Relaxed crystal structures

Li4MgZnO4 (I-42m), relaxed in r2SCAN:
{"group": "I-42m", "cell": {"a": 4.446, "c": 9.553}, "sites": [["Mg", "2a", 0, 0, 0], ["Zn", "2b", 0, 0, 0.5], ["Li", "4d", 0, 0.5, 0.25], ["Li", "4e", 0, 0, 0.2534], ["O", "8i", 0.2484, 0.2484, 0.1331]]}

Mg2ZnO3 (R3m), relaxed in r2SCAN:
{"group": "R3m", "cell": {"a": 3.256, "c": 23.16}, "sites": [["Mg", "3a", 0, 0, 0], ["Mg", "3a", 0, 0, 0.2223], ["Zn", "3a", 0, 0, 0.7795], ["O", "3a", 0, 0, 0.0859], ["O", "3a", 0, 0, 0.3076], ["O", "3a", 0, 0, 0.8648]]}

Mg2ZnO3 (Imm2), relaxed in r2SCAN:
{"group": "Imm2", "cell": {"a": 3.232, "b": 9.67, "c": 4.54}, "sites": [["Zn", "2a", 0, 0, 0], ["Mg", "4d", 0, 0.3336, -0.0042], ["O", "2b", 0, 0.5, 0.2453], ["O", "4d", 0, 0.1681, 0.2489]]}

Mg2ZnO3 (R3m), relaxed in r2SCANh:
{"group": "R3m", "cell": {"a": 3.248, "c": 23.112}, "sites": [["Mg", "3a", 0, 0, 0], ["Mg", "3a", 0, 0, 0.2223], ["Zn", "3a", 0, 0, 0.7795], ["O", "3a", 0, 0, 0.0858], ["O", "3a", 0, 0, 0.3076], ["O", "3a", 0, 0, 0.8648]]}

Na2ZnBe2O4 (Cm), relaxed in r2SCAN:
{"group": "Cm", "cell": {"a": 10.53, "b": 5.656, "c": 5.191, "beta": 133.47}, "sites": [["Zn", "2a", 0, 0, 0], ["Be", "4b", 0.249, 0.243, -0.0038], ["O", "4b", 0.1267, 0.2552, 0.0539], ["O", "2a", 0.3169, 0, -0.0139], ["O", "2a", 0.805, 0, -0.0482], ["Na", "2a", 0.6083, 0, 0.3494], ["Na", "2a", 0.3846, 0, 0.6272]]}

Na2ZnBe2O4 (Cm), relaxed in r2SCAN:
{"group": "Cm", "cell": {"a": 8.096, "b": 5.658, "c": 5.25, "beta": 113.88}, "sites": [["Zn", "2a", 0, 0, 0], ["Be", "4b", 0.0121, 0.2617, 0.5085], ["O", "4b", -0.0261, 0.2539, 0.2027], ["O", "2a", 0.0207, 0, 0.6547], ["O", "2a", 0.5398, 0, 0.6694], ["Na", "2a", 0.6988, 0, 0.1657], ["Na", "2a", 0.3328, 0, 0.8619]]}

Li2ZnBe2O4 (Cm), relaxed in r2SCAN:
{"group": "Cm", "cell": {"a": 7.434, "b": 5.567, "c": 4.902, "beta": 111.63}, "sites": [["Zn", "2a", 0, 0, 0], ["Be", "4b", 0.1501, 0.2487, 0.5985], ["O", "4b", 0.0658, 0.2604, 0.2679], ["O", "2a", 0.1719, 0, 0.7677], ["O", "2a", 0.7156, 0, 0.7683], ["Li", "2a", 0.6987, 0, 0.1562], ["Li", "2a", 0.381, 0, 1.1436]]}

Zn2Be3O3Te2 (P321), relaxed in r2SCAN:
{"group": "P321", "cell": {"a": 4.551, "c": 10.862}, "sites": [["Be", "3e", 0.3334, 0, 0], ["O", "3e", 0.6668, 0, 0], ["Zn", "2d", "1/3", "2/3", 0.4077], ["Te", "2d", "1/3", "2/3", 0.6622]]}

CaZnOTe (P63mc), relaxed in r2SCAN:
{"group": "P6_3mc", "cell": {"a": 4.041, "c": 12.109}, "sites": [["Zn", "2a", 0, 0, 0], ["O", "2a", 0, 0, 0.1569], ["Ca", "2b", "1/3", "2/3", 0.1952], ["Te", "2b", "1/3", "2/3", 0.9042]]}
